Relaxed structures: Y2C3N6

In Y2C3N6, one C atom in 9 (site 2 of 2) was replaced by Be or As. All runs used one cell of 33 atoms, in which the atoms and the lattice relaxed.

Be substituting for C (site 2 of 2) in Y2C3N6 (C2/m), 1 in 9, spin-polarized, relaxed in HSE06:
33
Lattice="0.462 3.7887 -5.1791 -7.1283 -1.8981 -0.0564 -0.4595 7.5928 5.1891" pbc="T T T"
N -6.52 1.902 -3.96
N -4.11 3.877 -3.532
Y -1.707 3.847 -3.019
Y -4.86 1.894 -2.268
Y -5.041 5.692 -2.22
N -2.581 1.864 -1.9
N -2.64 5.685 -1.701
N -0.115 7.524 -1.174
N -0.312 3.4 -1.098
N -4.798 0.022 -0.779
Be -1.4 1.984 -0.777
N -4.998 7.642 -0.776
N -4.944 3.73 -0.746
C -2.466 5.665 -0.475
C -2.433 9.486 -0.499
C -0.048 7.522 0.042
C -0.022 0.155 0.085
C -0.071 3.689 0.078
C -4.698 0.061 0.419
C -4.771 3.745 0.448
C -4.826 7.586 0.415
N -2.327 5.655 0.716
N -2.279 9.488 0.694
N -1.993 1.911 0.779
N -7.008 2.006 1.193
N -7.106 5.631 1.206
N -4.621 7.531 1.629
N -4.58 3.767 1.669
Y -2.142 3.748 2.208
Y -2.193 7.57 2.219
Y -5.521 5.714 2.909
N -3.074 5.692 3.456
N -0.678 7.946 4.072

Be substituting for C (site 2 of 2) in Y2C3N6 (C2/m), 1 in 9, spin-polarized, relaxed in PBEsol:
33
Lattice="0.4228 3.7012 -5.194 -7.0085 -1.8422 -0.091 -0.4584 7.487 5.2515" pbc="T T T"
C 0.408 3.81 -5.093
N -6.414 1.827 -3.989
N -4.078 3.81 -3.535
Y -1.732 3.691 -3.003
Y -4.784 1.866 -2.234
Y -5.004 5.602 -2.224
N -2.52 1.881 -1.905
N -2.619 5.572 -1.724
N -0.182 7.434 -1.151
N -0.261 3.344 -1.096
N -4.724 -0.019 -0.785
Be -1.327 1.847 -0.803
N -4.928 7.514 -0.752
N -4.915 3.707 -0.737
C -2.446 5.576 -0.487
C -2.428 9.347 -0.538
C -0.067 3.621 0.097
C -0.089 7.433 0.074
C -4.627 0.046 0.422
C -4.734 3.72 0.464
C -4.761 7.486 0.451
N -2.309 5.588 0.716
N -2.261 9.363 0.66
N -1.925 1.903 0.763
N -6.921 1.979 1.202
N -6.998 5.599 1.21
N -4.532 3.735 1.693
N -4.563 7.458 1.677
Y -2.129 3.729 2.244
Y -2.19 7.528 2.238
Y -5.46 5.643 2.934
N -3.049 5.628 3.425
N -0.705 7.813 4.143

Be substituting for C (site 2 of 2) in Y2C3N6 (C2/m), 1 in 9, spin-polarized, relaxed in r2SCAN:
33
Lattice="0.4543 3.7672 -5.2005 -7.1164 -1.8894 -0.0677 -0.453 7.5665 5.2227" pbc="T T T"
N -6.524 1.891 -3.988
N -4.119 3.849 -3.548
Y -1.719 3.801 -3.039
Y -4.87 1.884 -2.267
Y -5.036 5.666 -2.225
N -2.579 1.863 -1.898
N -2.634 5.652 -1.711
N -0.127 7.498 -1.171
N -0.305 3.394 -1.092
N -4.783 0.012 -0.782
Be -1.418 1.981 -0.773
N -4.98 7.606 -0.771
N -4.942 3.722 -0.744
C -2.463 5.639 -0.482
C -2.427 9.446 -0.515
C -0.048 7.497 0.049
C -0.021 0.145 0.082
C -0.062 3.681 0.088
C -4.691 0.052 0.421
C -4.814 7.558 0.426
C -4.761 3.735 0.453
N -2.324 5.635 0.714
N -2.271 9.45 0.682
N -2.002 1.896 0.783
N -6.988 2.003 1.197
N -7.081 5.615 1.205
N -4.615 7.513 1.644
N -4.565 3.753 1.675
Y -2.129 3.739 2.22
Y -2.185 7.556 2.224
Y -5.509 5.69 2.924
N -3.065 5.673 3.459
N -0.67 7.902 4.099

Be substituting for C (site 2 of 2) in Y2C3N6 (C2/m), 1 in 9, spin-polarized, relaxed in r2SCAN+rVV10:
33
Lattice="0.4371 3.7486 -5.1994 -7.0681 -1.8786 -0.0859 -0.4359 7.5207 5.2153" pbc="T T T"
N -6.484 1.874 -4.011
N -4.107 3.826 -3.552
Y -1.719 3.778 -3.042
Y -4.86 1.875 -2.273
Y -5.011 5.636 -2.239
N -2.569 1.86 -1.9
N -2.621 5.622 -1.724
N -0.14 7.454 -1.176
N -0.279 3.388 -1.109
N -4.748 0.007 -0.789
Be -1.389 1.956 -0.79
N -4.911 3.71 -0.751
N -4.955 7.564 -0.781
C -2.448 5.608 -0.495
C -2.413 9.389 -0.527
C -0.05 7.451 0.044
C -0.021 0.144 0.079
C -0.048 3.67 0.076
C -4.658 0.048 0.415
C -4.727 3.718 0.444
C -4.785 7.515 0.415
N -2.311 5.606 0.702
N -2.256 9.391 0.67
N -1.988 1.883 0.765
N -6.933 1.995 1.17
N -7.024 5.58 1.181
N -4.583 7.471 1.633
N -4.528 3.731 1.667
Y -2.107 3.717 2.207
Y -2.169 7.51 2.214
Y -5.466 5.654 2.908
N -3.035 5.635 3.446
N -0.662 7.867 4.09

As substituting for C (site 2 of 2) in Y2C3N6 (C2/m), 1 in 9, spin-polarized, relaxed in HSE06:
33
Lattice="0.5206 3.8392 -5.2555 -7.1279 -1.921 0.0249 -0.5086 7.6404 5.2293" pbc="T T T"
N -6.511 1.688 -3.964
N -4.16 3.846 -3.537
Y -1.679 3.848 -3.028
Y -4.883 1.908 -2.204
Y -4.994 5.755 -2.23
N -2.504 1.882 -1.947
N -2.627 5.744 -1.707
N -0.087 3.995 -1.197
N -0.047 7.633 -1.219
N -4.92 -0.011 -0.714
N -4.794 3.812 -0.691
N -4.861 7.68 -0.728
As -1.481 1.914 -0.558
C -2.448 9.589 -0.584
C -2.472 5.713 -0.482
C -0.016 7.641 0
C -7.111 2.155 0.054
C -7.111 9.332 0.06
C -4.817 -0.001 0.488
C -4.713 3.814 0.511
C -4.757 7.644 0.471
N -2.332 9.577 0.609
N -2.351 5.687 0.714
N -2.215 1.921 0.977
N -7.116 5.73 1.247
N -7.057 2.125 1.262
N -4.607 3.819 1.745
N -4.616 7.61 1.7
Y -2.204 7.622 2.152
Y -2.171 3.811 2.299
Y -5.528 5.718 2.971
N -3.122 5.755 3.44
N -0.655 7.539 4.067

As substituting for C (site 2 of 2) in Y2C3N6 (C2/m), 1 in 9, spin-polarized, relaxed in PBEsol:
33
Lattice="0.494 3.7921 -5.2593 -7.0477 -1.8979 -0.0036 -0.484 7.5566 5.2403" pbc="T T T"
N -6.444 1.646 -3.987
N -4.132 3.803 -3.545
Y -1.679 3.805 -3.042
Y -4.843 1.885 -2.222
Y -4.951 5.688 -2.245
N -2.5 1.858 -1.963
N -2.606 5.677 -1.731
N -0.097 3.978 -1.208
N -0.07 7.545 -1.224
N -4.891 -0.016 -0.736
N -4.747 3.774 -0.71
N -4.809 7.587 -0.743
As -1.426 1.896 -0.584
C -2.431 9.478 -0.588
C -2.448 5.649 -0.496
C -7.024 2.168 0.025
C -0.019 7.554 0.004
C -7.029 9.191 0.04
C -4.774 -0.001 0.475
C -4.656 3.775 0.502
C -4.701 7.552 0.467
N -2.309 9.465 0.616
N -2.325 5.626 0.71
N -2.16 1.907 0.971
N -6.957 2.126 1.242
N -7.018 5.668 1.231
N -4.545 3.776 1.745
N -4.56 7.523 1.704
Y -2.173 7.538 2.157
Y -2.136 3.772 2.288
Y -5.461 5.653 2.963
N -3.083 5.694 3.432
N -0.639 7.423 4.069

As substituting for C (site 2 of 2) in Y2C3N6 (C2/m), 1 in 9, spin-polarized, relaxed in r2SCAN:
33
Lattice="0.5191 3.8252 -5.2691 -7.133 -1.9136 0.0226 -0.5107 7.624 5.2509" pbc="T T T"
N -6.526 1.675 -3.98
N -4.171 3.838 -3.547
Y -1.682 3.836 -3.036
Y -4.905 1.903 -2.213
Y -5 5.739 -2.23
N -2.528 1.876 -1.952
N -2.626 5.727 -1.709
N -0.079 4.013 -1.202
N -0.052 7.613 -1.218
N -4.936 -0.012 -0.718
N -4.79 3.806 -0.691
N -4.85 7.651 -0.724
As -1.499 1.91 -0.562
C -2.456 9.563 -0.576
C -2.474 5.702 -0.48
C -0.017 7.623 0.005
C -7.111 2.172 0.052
C -7.116 9.285 0.06
C -4.83 0.002 0.489
C -4.712 3.808 0.515
C -4.755 7.619 0.482
N -2.345 9.551 0.623
N -2.356 5.68 0.721
N -2.228 1.925 0.981
N -7.06 2.132 1.265
N -7.117 5.722 1.253
N -4.621 7.59 1.714
N -4.608 3.812 1.753
Y -2.202 7.604 2.163
Y -2.17 3.812 2.309
Y -5.535 5.703 2.989
N -3.125 5.745 3.459
N -0.639 7.477 4.077

As substituting for C (site 2 of 2) in Y2C3N6 (C2/m), 1 in 9, spin-polarized, relaxed in r2SCAN+rVV10:
33
Lattice="0.5062 3.8053 -5.2675 -7.0945 -1.906 0.0072 -0.4919 7.5762 5.2439" pbc="T T T"
N -6.492 1.646 -3.99
N -4.156 3.813 -3.552
Y -1.678 3.813 -3.041
Y -4.882 1.891 -2.219
Y -4.977 5.706 -2.243
N -2.513 1.861 -1.956
N -2.612 5.695 -1.725
N -0.077 4.014 -1.208
N -0.059 7.57 -1.221
N -4.92 -0.015 -0.724
N -4.756 3.789 -0.7
N -4.822 7.605 -0.733
As -1.471 1.898 -0.574
C -2.444 9.503 -0.588
C -2.459 5.667 -0.495
C -7.066 2.175 0.031
C -0.014 7.578 0.002
C -7.073 9.21 0.044
C -4.809 -0.002 0.482
C -4.677 3.787 0.507
C -4.724 7.569 0.472
N -2.332 9.489 0.611
N -2.342 5.642 0.706
N -2.203 1.906 0.966
N -7.012 2.126 1.244
N -7.066 5.683 1.234
N -4.574 3.786 1.745
N -4.589 7.54 1.704
Y -2.183 7.554 2.153
Y -2.148 3.785 2.296
Y -5.498 5.665 2.975
N -3.1 5.708 3.445
N -0.636 7.427 4.076
